Relaxed structures from a DFT study of an interstitial O2 molecule in amorphous In-Ga-Zn oxide (In:Ga:Zn = 2:1:2)

They can include metastable forms and reference structures, such as a clean host or a free molecule. Learned potentials proposed many of the starting structures, and made any amorphous part.

A periodic cell (Ga14In28O93Zn28, net moment 2 μB), relaxed in r2SCAN:
163
Lattice="12.6937 0 0 0 12.6937 0 0 0 12.6937" pbc="T T T"
O 9.035 5.694 0.104
O 10.016 0.339 0.169
Zn 12.328 4.34 0.204
In 10.442 9.124 0.198
O 9.842 4.795 0.263
O 3.903 6.328 0.308
Zn 6.836 9.966 0.294
Ga 5.663 6.641 0.436
O 6.976 8.066 0.423
O 8.785 10.552 0.417
O 0.385 12.585 0.606
O 2.781 1.788 1.195
In 2.789 4.728 1.166
O 1.942 8.702 1.25
In 1.131 10.65 1.218
Ga 4.626 2.037 1.342
O 5.887 11.304 1.368
In 11.549 1.187 1.459
O 4.704 3.851 1.56
Ga 9.114 11.992 1.552
In 12.508 7.411 1.656
O 11.97 9.761 1.717
In 8.086 2.823 1.799
O 10.073 7.834 1.836
O 11.968 5.127 1.892
O 7.965 0.753 2.077
O 6.284 6.193 2.126
O 1.701 6.36 2.127
In 8.183 7.113 2.066
O 10.13 2.727 2.295
In 4.15 10.764 2.407
O 4.405 8.744 2.591
O 5.16 0.991 2.743
O 10.605 12.233 2.715
Ga 2.777 7.794 2.753
O 2.247 11.38 2.861
Ga 6.547 12.342 2.881
O 2.2 3.815 3.033
Ga 10.686 4.347 2.995
In 1.964 1.756 3.087
O 12.658 1.582 3.165
O 9.283 5.554 3.219
O 8.13 11.312 3.168
O 7.19 3.699 3.342
In 5.281 4.702 3.443
Zn 11.345 10.454 3.434
O 7.557 8.328 3.647
In 0.852 5.233 3.702
O 12.295 7.12 3.726
O 3.842 6.434 3.836
Zn 10.351 7.225 3.908
In 5.635 7.693 3.956
In 9.264 0.511 4.061
O 5.24 11.473 4.112
O 1.997 8.557 4.351
O 11.842 4.155 4.517
O 10.335 9.097 4.563
In 8.472 9.902 4.639
Zn 1.895 10.66 4.663
In 4.748 0.835 4.844
O 7.247 0.875 4.797
O 4.949 3.036 4.835
O 2.667 1.071 4.927
Zn 11.962 2.147 4.866
Zn 6.925 2.799 5.012
Zn 8.229 5.411 4.995
O 6.351 5.9 4.993
Zn 0.017 8.549 5.027
O 12.611 10.594 4.978
O 10.044 2.098 5.096
O 1.262 5.653 5.736
O 9.921 6.165 5.677
O 9.598 11.888 5.683
In 2.979 7.271 5.767
O 4.923 8.319 5.925
O 7.179 10.469 6.127
O 12.676 0.936 6.246
O 3.011 10.869 6.195
O 7.947 3.821 6.316
In 11.853 5.41 6.338
In 5.04 10.489 6.301
Ga 1.735 1.422 6.496
Zn 4.202 3.737 6.463
In 11.548 11.697 6.54
Ga 9.505 2.862 6.634
O 11.98 7.597 6.563
In 7.594 12.551 6.609
O 5.374 12.647 6.66
Zn 5.941 6.739 6.781
O 3.747 5.601 6.854
O 2.227 3.159 7.03
In 9.953 7.749 7.043
O 7.809 7.724 7.094
O 10.842 3.835 7.412
Ga 2.048 4.995 7.45
O 2.043 8.2 7.456
O 8.568 1.646 7.745
O 5.183 2.595 7.66
O 9.914 9.655 7.847
Zn 2.113 10.235 7.758
O 0.249 10.827 8.032
O 2.329 0.731 8.13
Zn 4.374 0.82 8.094
In 7.793 9.645 8.068
Zn 0.33 7.643 8.156
In 6.944 3.441 8.286
O 6.349 5.504 8.267
O 0.483 5.642 8.278
O 5.843 10.537 8.513
O 8.133 11.809 8.486
O 11.03 12.438 8.55
Zn 7.882 6.593 8.809
Zn 0.584 12.566 8.804
O 9.885 6.47 8.919
Ga 9.491 0.607 9.034
Zn 2.239 2.635 9.175
Zn 11.24 10.194 9.17
O 2.857 4.653 9.3
O 4.557 7.393 9.291
Zn 2.768 7.975 9.252
In 10.411 4.297 9.391
O 3.1 9.965 9.438
O 12.002 8.325 9.641
O 5.431 0.581 9.725
O 0.437 3.213 9.73
O 8.356 4.146 9.669
In 4.792 5.437 9.738
O 7.228 8.375 9.708
Ga 6.731 11.988 9.732
In 5.247 9.226 10.045
O 10.399 2.127 10.109
O 5.663 3.554 10.314
In 1.065 5.213 10.389
Ga 10.864 7.089 10.512
O 8.373 0.341 10.577
O 0.439 0.483 10.636
Ga 12.162 2.084 10.741
O 3.085 1.922 10.793
Ga 4.912 1.976 10.84
O 11.554 5.343 10.841
O 1.839 7.228 10.791
O 10.842 10.591 11.124
Zn 0.52 8.622 11.186
Zn 7.247 4.237 11.311
Zn 7.688 7.539 11.346
Zn 2.926 10.491 11.261
O 6.377 10.971 11.255
O 9.523 7.913 11.425
O 6.389 5.978 11.505
Zn 9.274 11.625 11.493
Zn 9.21 1.778 11.719
Zn 12.273 11.726 11.66
O 1.016 10.356 11.757
O 4.301 9.146 11.904
In 2.038 0.795 12.209
O 1.443 4.546 12.33
O 11.996 7.699 12.371
Zn 2.934 7.864 12.391
Zn 5.201 12.128 12.366
O 5.416 1.38 12.514
O 11.955 2.498 12.518
O 8.041 3.02 12.498
O 3.283 11.836 12.608

A periodic cell (Ga14In28O93Zn28, net moment 2 μB), relaxed in HSE06:
163
Lattice="12.6937 0 0 0 12.6937 0 0 0 12.6937" pbc="T T T"
O 10.002 4.959 0.129
O 9.001 5.602 0.141
O 10.007 0.354 0.189
In 10.444 9.089 0.2
O 3.923 6.357 0.335
Zn 6.847 9.995 0.295
Zn 12.537 4.166 0.431
Ga 5.684 6.644 0.424
O 6.965 8.089 0.428
O 8.801 10.555 0.429
O 0.391 12.547 0.613
O 2.791 1.733 1.231
In 2.828 4.775 1.188
In 1.135 10.628 1.219
O 1.943 8.684 1.266
Ga 4.622 2.033 1.359
O 5.876 11.318 1.383
In 11.554 1.139 1.471
O 4.686 3.843 1.596
Ga 9.114 11.992 1.563
In 12.593 7.464 1.667
O 11.98 9.76 1.741
In 8.129 2.814 1.803
O 10.009 7.876 1.853
O 12.01 5.111 1.951
O 7.984 0.755 2.1
O 6.295 6.189 2.114
In 8.152 7.144 2.082
O 1.726 6.364 2.159
O 10.167 2.753 2.251
In 4.176 10.754 2.446
O 4.408 8.746 2.615
O 10.594 12.223 2.73
O 5.188 1.011 2.762
Ga 2.795 7.793 2.773
O 2.268 11.327 2.85
Ga 6.553 12.358 2.891
O 2.136 3.821 2.987
Ga 10.691 4.35 3.01
In 1.953 1.781 3.096
O 12.661 1.565 3.16
O 9.289 5.555 3.194
O 8.125 11.315 3.18
O 7.21 3.685 3.329
In 5.324 4.702 3.439
Zn 11.33 10.43 3.454
In 0.834 5.245 3.708
O 12.296 7.151 3.703
O 7.512 8.342 3.654
O 3.86 6.425 3.845
Zn 10.356 7.241 3.866
In 5.618 7.685 3.972
In 9.264 0.477 4.084
O 5.247 11.492 4.12
O 2.005 8.538 4.368
O 11.834 4.16 4.539
O 10.285 9.095 4.597
In 8.431 9.895 4.635
Zn 1.89 10.64 4.659
In 4.743 0.84 4.841
O 7.26 0.862 4.809
Zn 11.951 2.15 4.85
O 4.958 3.039 4.831
O 2.671 1.095 4.921
Zn 6.93 2.782 4.993
Zn 8.244 5.39 4.97
O 6.365 5.895 4.979
Zn 0.029 8.535 5.044
O 12.605 10.583 4.989
O 10.032 2.097 5.062
O 1.247 5.667 5.723
O 9.917 6.172 5.653
O 9.619 11.899 5.711
In 2.978 7.261 5.777
O 4.909 8.323 5.923
O 7.17 10.488 6.129
O 12.688 0.949 6.234
O 3.022 10.852 6.185
O 7.95 3.801 6.307
In 11.834 5.417 6.341
In 5.04 10.499 6.315
Ga 1.741 1.44 6.494
Zn 4.189 3.736 6.451
In 11.577 11.736 6.537
Ga 9.505 2.842 6.615
O 11.949 7.592 6.559
In 7.594 12.551 6.615
O 5.373 12.663 6.651
Zn 5.952 6.745 6.753
O 3.726 5.6 6.861
O 2.223 3.172 7.005
In 9.915 7.775 6.975
O 7.772 7.767 7.062
O 10.822 3.833 7.397
Ga 2.026 4.994 7.443
O 2.031 8.174 7.462
O 8.592 1.624 7.728
O 5.19 2.625 7.668
Zn 2.111 10.204 7.738
O 9.869 9.623 7.875
O 0.264 10.856 8.012
O 2.346 0.764 8.124
Zn 4.401 0.842 8.098
Zn 0.309 7.622 8.143
In 7.775 9.659 8.073
O 0.463 5.628 8.249
In 6.947 3.462 8.261
O 6.339 5.509 8.256
O 5.827 10.533 8.513
O 8.1 11.816 8.489
O 11.009 12.405 8.551
O 9.801 6.48 8.837
Zn 7.826 6.658 8.778
Zn 0.659 12.552 8.819
Ga 9.491 0.596 9.03
Zn 2.236 2.657 9.203
Zn 11.213 10.226 9.151
O 2.818 4.666 9.298
O 4.55 7.374 9.337
Zn 2.766 7.966 9.261
In 10.377 4.285 9.362
O 3.099 9.954 9.417
O 11.979 8.343 9.614
O 5.442 0.605 9.736
O 8.345 4.069 9.662
In 4.762 5.413 9.693
O 7.214 8.396 9.715
Ga 6.722 11.996 9.748
O 0.44 3.215 9.76
In 5.232 9.222 10.038
O 10.415 2.125 10.129
O 5.621 3.575 10.33
In 1.011 5.218 10.401
Ga 10.785 7.107 10.366
O 8.395 0.324 10.575
O 0.447 0.471 10.635
O 11.528 5.411 10.679
O 3.075 1.918 10.814
Ga 12.17 2.072 10.75
O 1.809 7.22 10.785
Ga 4.897 1.986 10.857
O 10.854 10.581 11.134
Zn 0.466 8.587 11.187
Zn 2.908 10.485 11.24
Zn 7.231 4.22 11.304
O 6.366 10.985 11.261
Zn 7.694 7.558 11.358
O 9.537 7.894 11.414
O 6.426 5.982 11.519
Zn 9.307 11.627 11.516
Zn 9.182 1.774 11.709
Zn 12.307 11.693 11.653
O 1.021 10.31 11.77
O 4.28 9.151 11.877
In 2.026 0.799 12.229
O 1.502 4.57 12.336
O 12.003 7.704 12.438
Zn 2.932 7.859 12.377
Zn 5.182 12.137 12.377
O 5.409 1.395 12.526
O 8.069 3.045 12.517
O 3.271 11.854 12.55
O 12.087 2.425 12.552

A periodic cell (Ga14In28O93Zn28, charge -1, net moment 1 μB), relaxed in r2SCAN:
163
Lattice="12.6937 0 0 0 12.6937 0 0 0 12.6937" pbc="T T T"
Zn 12.15 4.417 0.103
O 10.048 0.32 0.167
In 10.459 9.171 0.231
Zn 6.85 9.925 0.299
O 3.875 6.347 0.351
O 6.996 8.02 0.43
O 8.786 10.567 0.437
Ga 5.649 6.628 0.458
O 0.407 12.62 0.614
O 8.701 5.222 0.811
O 2.772 1.795 1.205
In 2.722 4.76 1.175
In 1.151 10.673 1.232
Ga 4.62 2.056 1.345
O 2.123 8.825 1.262
O 5.897 11.285 1.37
In 11.555 1.217 1.462
O 4.647 3.871 1.547
Ga 9.11 12.025 1.554
In 8.127 2.921 1.671
In 12.314 7.315 1.706
O 11.999 9.776 1.728
O 11.851 5.139 1.84
O 10.105 7.838 1.848
O 7.984 0.798 2.09
O 1.618 6.432 2.124
In 8.223 7.015 2.051
O 6.21 6.243 2.185
O 10.124 2.731 2.325
In 4.145 10.768 2.412
O 5.147 0.994 2.738
O 4.428 8.77 2.687
O 10.606 12.259 2.719
Ga 2.769 7.826 2.761
O 2.254 11.434 2.885
Ga 6.55 12.364 2.858
O 2.159 3.835 3.034
Ga 10.65 4.365 3.024
In 1.969 1.756 3.097
O 12.663 1.579 3.177
O 7.152 3.684 3.237
O 8.123 11.328 3.163
In 5.267 4.706 3.425
O 9.291 5.581 3.39
Zn 11.358 10.498 3.43
In 0.858 5.269 3.734
O 7.631 8.253 3.673
O 3.792 6.443 3.843
O 12.246 7.084 3.801
In 9.255 0.576 4.038
Zn 10.301 7.245 4.03
In 5.67 7.67 3.962
O 5.253 11.492 4.114
O 1.96 8.577 4.36
O 11.852 4.174 4.52
O 10.365 9.141 4.556
In 8.48 9.9 4.61
Zn 1.9 10.673 4.67
O 7.24 0.9 4.807
O 4.97 3.055 4.829
In 4.786 0.856 4.857
O 2.699 1.114 4.944
Zn 11.968 2.169 4.87
Zn 6.974 2.843 4.933
O 6.32 5.887 5.035
Zn 12.675 8.574 5.044
O 12.617 10.627 4.986
O 10.054 2.122 5.122
Zn 8.212 5.495 5.135
O 9.603 11.923 5.658
O 1.263 5.658 5.771
O 9.926 6.178 5.81
In 2.971 7.291 5.759
O 4.927 8.318 5.93
O 7.2 10.439 6.125
O 0.001 0.956 6.242
O 3.022 10.866 6.202
O 7.942 3.819 6.313
In 5.056 10.482 6.276
In 11.868 5.419 6.363
Ga 1.75 1.44 6.506
Zn 4.209 3.748 6.454
In 11.549 11.72 6.535
O 11.991 7.621 6.605
In 7.614 12.534 6.589
Ga 9.508 2.882 6.663
O 5.39 12.623 6.668
O 3.752 5.613 6.843
Zn 5.862 6.729 6.834
O 2.232 3.174 7.064
O 7.826 7.683 7.141
In 9.984 7.729 7.193
O 10.852 3.848 7.444
Ga 2.071 5.015 7.483
O 2.061 8.207 7.467
O 5.151 2.564 7.64
O 8.562 1.645 7.742
Zn 2.124 10.246 7.772
O 9.922 9.665 7.894
O 0.253 10.829 8.043
O 2.331 0.723 8.132
Zn 4.374 0.788 8.1
In 7.795 9.607 8.088
Zn 0.358 7.652 8.187
In 6.909 3.414 8.266
O 6.317 5.476 8.269
O 0.506 5.654 8.319
O 5.869 10.502 8.531
O 8.145 11.795 8.462
O 11.052 12.475 8.522
Zn 7.871 6.531 8.841
Zn 0.573 12.577 8.806
Ga 9.496 0.601 9.014
O 9.908 6.472 9.023
Zn 2.263 2.645 9.181
O 4.578 7.387 9.245
Zn 11.273 10.177 9.2
O 2.888 4.674 9.331
Zn 2.796 7.987 9.262
In 10.41 4.319 9.43
O 3.115 9.97 9.448
O 8.348 4.182 9.578
O 5.447 0.555 9.724
O 0.464 3.227 9.747
O 12.03 8.314 9.677
Ga 6.757 11.969 9.727
In 4.825 5.444 9.807
O 7.261 8.308 9.761
O 10.411 2.137 10.081
In 5.303 9.18 10.063
O 5.705 3.521 10.284
In 1.096 5.221 10.421
O 8.404 0.307 10.554
O 0.457 0.505 10.641
Ga 10.891 7.108 10.629
Ga 12.169 2.099 10.741
O 3.114 1.925 10.785
Ga 4.95 1.962 10.84
O 1.874 7.243 10.811
O 11.562 5.33 10.919
O 10.88 10.626 11.129
Zn 0.551 8.635 11.218
Zn 7.324 4.224 11.282
Zn 2.956 10.485 11.27
O 6.421 10.963 11.264
Zn 7.785 7.419 11.404
O 9.556 8.062 11.409
O 6.299 5.936 11.505
Zn 9.273 11.599 11.495
Zn 9.27 1.748 11.702
Zn 12.292 11.757 11.683
O 1.036 10.376 11.769
O 4.354 9.146 11.904
In 2.077 0.797 12.206
O 8.9 5.398 12.201
O 7.892 2.792 12.381
O 1.356 4.547 12.368
O 12.011 7.705 12.383
Zn 2.957 7.9 12.413
Zn 5.225 12.104 12.368
O 5.369 1.352 12.523
O 11.852 2.528 12.498
O 3.3 11.83 12.616

A periodic cell (Ga14In28O93Zn28, charge -1, net moment 1 μB), relaxed in HSE06:
163
Lattice="12.6937 0 0 0 12.6937 0 0 0 12.6937" pbc="T T T"
Zn 12.175 4.41 0.103
O 10.042 0.339 0.182
In 10.46 9.169 0.223
Zn 6.857 9.945 0.292
O 3.889 6.364 0.384
O 6.991 8.033 0.447
O 8.801 10.578 0.447
Ga 5.664 6.622 0.462
O 0.415 12.598 0.613
O 8.689 5.244 0.804
O 2.776 1.75 1.236
In 2.712 4.806 1.187
In 1.157 10.651 1.228
O 2.176 8.841 1.26
Ga 4.61 2.058 1.358
O 5.882 11.288 1.379
In 11.563 1.21 1.453
O 4.603 3.87 1.58
Ga 9.119 12.032 1.563
In 8.147 2.898 1.69
In 12.276 7.312 1.712
O 12.006 9.766 1.723
O 11.839 5.16 1.823
O 10.087 7.856 1.837
O 8.001 0.792 2.115
O 1.595 6.461 2.135
In 8.223 7.027 2.062
O 6.228 6.233 2.183
O 10.144 2.758 2.296
In 4.16 10.743 2.436
O 5.183 1.015 2.747
O 4.433 8.762 2.724
O 10.602 12.261 2.728
Ga 2.769 7.831 2.765
O 2.271 11.38 2.872
Ga 6.553 12.365 2.859
O 2.1 3.863 3.004
Ga 10.652 4.383 3.01
In 1.953 1.806 3.101
O 12.663 1.57 3.162
O 7.161 3.676 3.233
O 8.121 11.324 3.172
In 5.289 4.701 3.42
O 9.296 5.596 3.391
Zn 11.352 10.489 3.427
In 0.843 5.301 3.741
O 7.613 8.242 3.682
O 3.793 6.434 3.84
O 12.226 7.092 3.8
In 5.663 7.649 3.968
In 9.257 0.543 4.062
Zn 10.289 7.252 4.06
O 5.254 11.505 4.109
O 1.955 8.552 4.372
O 11.844 4.189 4.509
O 10.334 9.154 4.545
In 8.453 9.887 4.601
Zn 1.895 10.647 4.662
In 4.78 0.855 4.842
O 7.257 0.891 4.821
Zn 11.954 2.174 4.841
O 4.972 3.053 4.822
O 2.701 1.144 4.926
Zn 6.971 2.827 4.927
O 6.319 5.878 5.032
O 12.61 10.616 4.991
O 10.046 2.12 5.103
Zn 8.213 5.471 5.127
Zn 12.669 8.563 5.061
O 9.621 11.929 5.682
O 1.238 5.655 5.771
O 9.912 6.18 5.826
In 2.98 7.29 5.759
O 4.925 8.317 5.924
O 7.198 10.445 6.121
O 0.013 0.969 6.221
O 3.033 10.838 6.189
O 7.944 3.803 6.311
In 5.059 10.485 6.273
Zn 4.208 3.744 6.448
In 11.853 5.414 6.358
Ga 1.758 1.453 6.497
In 11.574 11.748 6.526
O 11.96 7.606 6.613
In 7.614 12.53 6.591
O 5.387 12.628 6.648
Ga 9.51 2.87 6.652
O 3.736 5.613 6.83
Zn 5.869 6.728 6.827
O 2.239 3.181 7.052
O 7.81 7.703 7.147
In 9.964 7.709 7.223
O 10.835 3.857 7.442
Ga 2.065 5.014 7.476
O 2.051 8.181 7.466
O 5.173 2.576 7.636
O 8.583 1.629 7.726
Zn 2.121 10.221 7.755
O 9.894 9.628 7.929
O 0.257 10.841 8.031
O 2.34 0.739 8.116
Zn 4.4 0.797 8.095
In 7.788 9.62 8.088
Zn 0.347 7.625 8.182
In 6.914 3.425 8.262
O 6.326 5.476 8.279
O 0.506 5.638 8.316
O 5.87 10.504 8.525
O 8.128 11.8 8.459
O 11.055 12.473 8.507
Zn 7.836 6.579 8.847
Zn 0.597 12.58 8.804
Ga 9.508 0.601 9.002
O 9.863 6.455 9.038
Zn 2.269 2.654 9.189
Zn 11.269 10.169 9.192
O 2.89 4.686 9.326
O 4.59 7.375 9.255
Zn 2.81 7.977 9.256
In 10.386 4.312 9.427
O 3.12 9.959 9.425
O 8.345 4.101 9.594
O 5.46 0.573 9.729
O 12.017 8.293 9.673
Ga 6.762 11.981 9.736
O 0.48 3.227 9.762
In 4.828 5.439 9.804
O 7.253 8.333 9.771
In 5.294 9.184 10.039
O 10.431 2.137 10.088
O 5.676 3.531 10.29
In 1.099 5.219 10.415
O 8.432 0.299 10.541
O 0.466 0.502 10.639
Ga 10.875 7.098 10.626
Ga 12.183 2.096 10.744
O 3.108 1.923 10.798
Ga 4.938 1.968 10.848
O 1.874 7.24 10.803
O 11.554 5.324 10.892
O 10.895 10.627 11.131
Zn 0.535 8.606 11.219
Zn 2.951 10.479 11.247
Zn 7.309 4.204 11.286
O 6.427 10.986 11.267
Zn 7.776 7.456 11.421
O 9.558 8.07 11.407
O 6.308 5.94 11.512
Zn 9.303 11.61 11.511
Zn 9.254 1.75 11.685
Zn 12.329 11.737 11.673
O 1.046 10.342 11.775
O 4.359 9.152 11.867
In 2.075 0.8 12.218
O 8.913 5.425 12.229
O 7.909 2.804 12.412
O 1.373 4.585 12.367
O 11.996 7.697 12.395
Zn 2.978 7.902 12.404
Zn 5.22 12.12 12.374
O 5.362 1.374 12.532
O 11.917 2.514 12.508
O 3.3 11.85 12.552

A periodic cell (Ga14In28O93Zn28, charge -2), relaxed in r2SCAN:
163
Lattice="12.6937 0 0 0 12.6937 0 0 0 12.6937" pbc="T T T"
Zn 12.2 4.338 0.065
O 10.135 0.216 0.189
In 10.509 9.142 0.244
Ga 5.631 6.575 0.503
O 6.96 8.024 0.478
Zn 6.926 9.909 0.469
O 8.852 10.487 0.591
O 0.389 12.61 0.606
O 8.448 5.184 0.77
O 3.814 6.665 0.901
O 2.771 1.814 1.196
In 2.698 4.858 1.221
In 1.078 10.667 1.235
Ga 4.612 2.117 1.326
O 2.476 9.098 1.3
O 5.859 11.271 1.383
In 11.56 1.215 1.458
O 4.618 3.945 1.499
In 8.136 3.009 1.627
Ga 9.137 12.024 1.587
In 12.217 7.236 1.739
O 11.862 5.071 1.802
O 12.005 9.723 1.802
O 10.099 7.796 1.875
In 8.236 6.894 2.044
O 7.989 0.794 2.091
O 1.534 6.533 2.14
In 4.02 10.685 2.209
O 10.13 2.729 2.278
O 6.191 6.256 2.271
O 5.152 1.064 2.72
Ga 2.909 7.773 2.676
O 2.217 11.553 2.811
O 10.594 12.255 2.784
Ga 6.497 12.375 2.823
O 4.494 8.834 2.928
O 2.13 3.845 3.015
Ga 10.666 4.334 3.017
In 1.974 1.733 3.086
O 12.666 1.599 3.155
O 7.082 3.622 3.214
O 8.058 11.328 3.209
In 5.234 4.694 3.444
O 9.29 5.506 3.407
Zn 11.332 10.505 3.476
In 0.85 5.283 3.74
O 7.743 8.152 3.743
O 3.759 6.38 3.849
O 12.159 7.005 3.853
Zn 10.211 7.258 4.049
In 5.748 7.609 3.998
O 5.147 11.532 4.015
In 9.18 0.548 4.061
O 1.925 8.537 4.301
O 11.846 4.156 4.512
Zn 1.832 10.638 4.488
O 10.357 9.144 4.597
In 8.47 9.896 4.642
In 4.753 0.86 4.842
O 7.17 0.891 4.846
Zn 11.948 2.17 4.84
Zn 6.951 2.84 4.93
O 4.94 3.046 4.851
O 2.674 1.144 4.958
Zn 12.649 8.546 5.024
O 12.599 10.627 4.998
O 10.03 2.09 5.109
O 6.281 5.844 5.101
Zn 8.173 5.494 5.167
In 2.951 7.25 5.71
O 9.536 11.896 5.688
O 1.217 5.633 5.781
O 9.871 6.189 5.824
O 4.883 8.299 5.891
In 4.958 10.444 5.898
O 2.95 10.876 6.02
O 7.096 10.357 6.138
O 12.663 0.977 6.206
O 7.937 3.795 6.312
In 11.813 5.436 6.324
Ga 1.717 1.384 6.539
Zn 4.189 3.701 6.493
O 11.958 7.622 6.615
In 11.555 11.819 6.571
O 5.321 12.495 6.64
In 7.527 12.469 6.591
Ga 9.495 2.842 6.659
O 3.695 5.556 6.834
Zn 5.806 6.79 6.927
O 2.196 3.126 7.094
O 7.766 7.594 7.19
In 9.949 7.724 7.219
O 10.857 3.821 7.394
O 2.012 8.181 7.411
Zn 1.884 10.138 7.375
Ga 2.012 4.979 7.462
O 5.161 2.482 7.642
O 8.51 1.64 7.746
O 9.768 9.587 8.003
O 0.157 10.821 7.971
O 2.412 0.67 8.12
Zn 4.405 0.698 8.1
In 7.672 9.511 8.119
Zn 0.326 7.644 8.201
In 6.91 3.379 8.252
O 6.28 5.41 8.26
O 0.481 5.654 8.334
O 7.961 11.769 8.473
O 10.843 12.296 8.531
O 4.529 7.469 8.834
Zn 7.961 6.323 8.855
O 5.871 10.248 8.945
Ga 9.368 0.502 8.992
O 10.036 6.412 8.991
Zn 1.296 12.004 9.087
Zn 2.246 2.604 9.165
Zn 2.861 8.334 9.187
Zn 11.159 10.29 9.185
O 2.844 4.64 9.303
O 2.554 10.369 9.313
In 10.526 4.258 9.407
O 8.399 4.262 9.529
In 4.701 5.494 9.65
O 0.475 3.232 9.74
O 12.03 8.348 9.694
O 5.374 0.452 9.796
O 7.47 8.024 9.841
Ga 6.624 11.79 9.79
O 10.482 2.126 10.022
O 5.717 3.529 10.277
In 5.529 8.604 10.279
In 1.118 5.267 10.407
O 8.443 0.316 10.568
O 0.531 0.378 10.594
Ga 12.241 1.98 10.635
Ga 10.947 7.077 10.597
O 2.008 7.344 10.731
O 3.097 1.933 10.786
Ga 4.931 1.96 10.819
O 11.602 5.307 10.945
Zn 7.395 3.967 11.205
Zn 0.604 8.67 11.181
Zn 2.962 10.613 11.168
O 10.759 10.589 11.169
O 5.428 6.534 11.325
O 6.775 11.083 11.501
Zn 9.028 11.465 11.528
Zn 7.86 7.255 11.566
O 9.635 7.804 11.595
Zn 9.454 1.621 11.685
O 4.259 9.275 11.704
Zn 12.184 11.754 11.691
O 1.017 10.412 11.797
In 2.062 0.787 12.223
O 11.98 2.44 12.428
O 8.098 2.679 12.351
O 1.408 4.652 12.357
O 12.132 7.744 12.419
Zn 3.031 7.943 12.38
Zn 5.352 12.18 12.383
O 5.417 1.443 12.519
O 7.388 5.479 12.462
O 3.408 11.896 12.544

A periodic cell (Ga14In28O93Zn28, charge -2), relaxed in HSE06:
163
Lattice="12.6937 0 0 0 12.6937 0 0 0 12.6937" pbc="T T T"
Zn 12.228 4.349 0.063
O 10.127 0.25 0.203
In 10.517 9.146 0.244
Ga 5.637 6.578 0.497
O 6.957 8.033 0.478
Zn 6.946 9.927 0.461
O 8.873 10.505 0.6
O 0.398 12.592 0.609
O 8.424 5.203 0.763
O 3.824 6.665 0.91
O 2.774 1.776 1.23
In 2.695 4.891 1.232
In 1.087 10.646 1.232
Ga 4.603 2.114 1.343
O 2.494 9.092 1.3
In 11.573 1.215 1.45
O 5.85 11.264 1.398
O 4.582 3.936 1.535
In 8.156 2.995 1.635
Ga 9.147 12.043 1.593
In 12.205 7.244 1.739
O 11.857 5.098 1.79
O 12.008 9.731 1.799
O 10.087 7.804 1.862
In 8.234 6.897 2.048
O 8 0.792 2.114
O 1.525 6.55 2.149
In 4.026 10.667 2.22
O 10.148 2.756 2.252
O 6.194 6.255 2.262
O 5.177 1.069 2.728
Ga 2.905 7.776 2.687
O 2.224 11.496 2.805
O 10.587 12.264 2.795
Ga 6.501 12.374 2.828
O 2.08 3.878 2.995
Ga 10.668 4.356 2.998
O 4.481 8.835 2.964
O 12.664 1.594 3.146
In 1.954 1.796 3.097
O 7.092 3.618 3.203
O 8.056 11.329 3.223
In 5.254 4.692 3.437
O 9.292 5.52 3.402
Zn 11.322 10.503 3.476
In 0.831 5.314 3.744
O 7.716 8.151 3.734
O 3.764 6.377 3.848
O 12.146 7.022 3.844
In 5.736 7.59 3.99
O 5.144 11.536 4.012
In 9.178 0.521 4.084
Zn 10.205 7.269 4.056
O 1.919 8.513 4.317
O 11.833 4.17 4.499
Zn 1.82 10.618 4.489
O 10.322 9.158 4.588
In 8.438 9.881 4.631
In 4.743 0.858 4.827
Zn 11.928 2.174 4.82
O 4.94 3.043 4.838
O 7.175 0.879 4.852
O 2.673 1.167 4.941
Zn 6.948 2.825 4.919
Zn 12.645 8.538 5.04
O 12.586 10.616 5.004
O 10.018 2.082 5.105
O 6.283 5.839 5.089
Zn 8.176 5.475 5.155
In 2.96 7.252 5.711
O 9.537 11.902 5.711
O 1.185 5.628 5.78
O 9.861 6.199 5.828
O 4.884 8.297 5.88
In 4.951 10.437 5.863
O 2.954 10.849 6.012
O 7.086 10.346 6.139
O 12.672 0.985 6.189
O 7.935 3.783 6.306
In 11.793 5.432 6.316
Ga 1.721 1.396 6.53
Zn 4.188 3.697 6.484
O 11.931 7.609 6.621
In 11.568 11.837 6.566
In 7.508 12.447 6.577
O 5.312 12.49 6.615
Ga 9.491 2.836 6.656
O 3.672 5.555 6.81
Zn 5.811 6.783 6.918
O 2.2 3.131 7.082
O 7.758 7.592 7.204
In 9.936 7.708 7.241
O 10.837 3.835 7.395
O 2.007 8.175 7.408
Zn 1.889 10.134 7.384
Ga 2.004 4.976 7.451
O 5.177 2.487 7.633
O 8.513 1.645 7.747
O 9.74 9.557 8.036
O 0.16 10.847 7.963
O 2.425 0.684 8.103
Zn 4.426 0.702 8.091
In 7.661 9.496 8.126
In 6.911 3.381 8.248
Zn 0.322 7.62 8.191
O 6.264 5.396 8.255
O 0.49 5.644 8.338
O 7.931 11.778 8.463
O 10.829 12.291 8.509
O 4.526 7.453 8.836
Zn 7.945 6.31 8.859
Ga 9.339 0.463 8.954
O 10.026 6.402 8.995
O 5.898 10.222 8.985
Zn 1.311 12.022 9.08
Zn 2.264 2.606 9.172
Zn 2.86 8.327 9.184
Zn 11.154 10.29 9.175
O 2.855 4.645 9.295
O 2.554 10.374 9.305
In 10.508 4.26 9.41
O 8.385 4.258 9.529
In 4.702 5.483 9.65
O 12.029 8.338 9.686
O 5.384 0.453 9.796
O 0.509 3.236 9.757
Ga 6.618 11.78 9.806
O 7.46 7.992 9.855
O 10.515 2.173 10.053
O 5.714 3.517 10.277
In 5.528 8.56 10.277
In 1.132 5.261 10.399
O 8.476 0.312 10.553
O 0.545 0.389 10.598
Ga 10.948 7.074 10.587
Ga 12.265 2 10.655
O 2.003 7.344 10.726
O 3.101 1.923 10.802
Ga 4.93 1.953 10.828
O 11.608 5.31 10.927
Zn 7.381 3.966 11.215
Zn 0.592 8.657 11.178
Zn 2.971 10.599 11.165
O 10.784 10.597 11.176
O 5.404 6.513 11.328
O 6.79 11.124 11.523
Zn 9.069 11.489 11.544
Zn 7.884 7.272 11.588
O 9.654 7.825 11.584
Zn 9.446 1.637 11.662
O 4.265 9.256 11.678
Zn 12.227 11.743 11.683
O 1.037 10.391 11.806
In 2.066 0.784 12.24
O 8.102 2.69 12.365
O 1.43 4.691 12.356
O 12.129 7.753 12.435
Zn 3.042 7.932 12.378
Zn 5.352 12.194 12.406
O 5.41 1.459 12.533
O 12.056 2.44 12.454
O 7.401 5.488 12.468
O 3.413 11.906 12.514
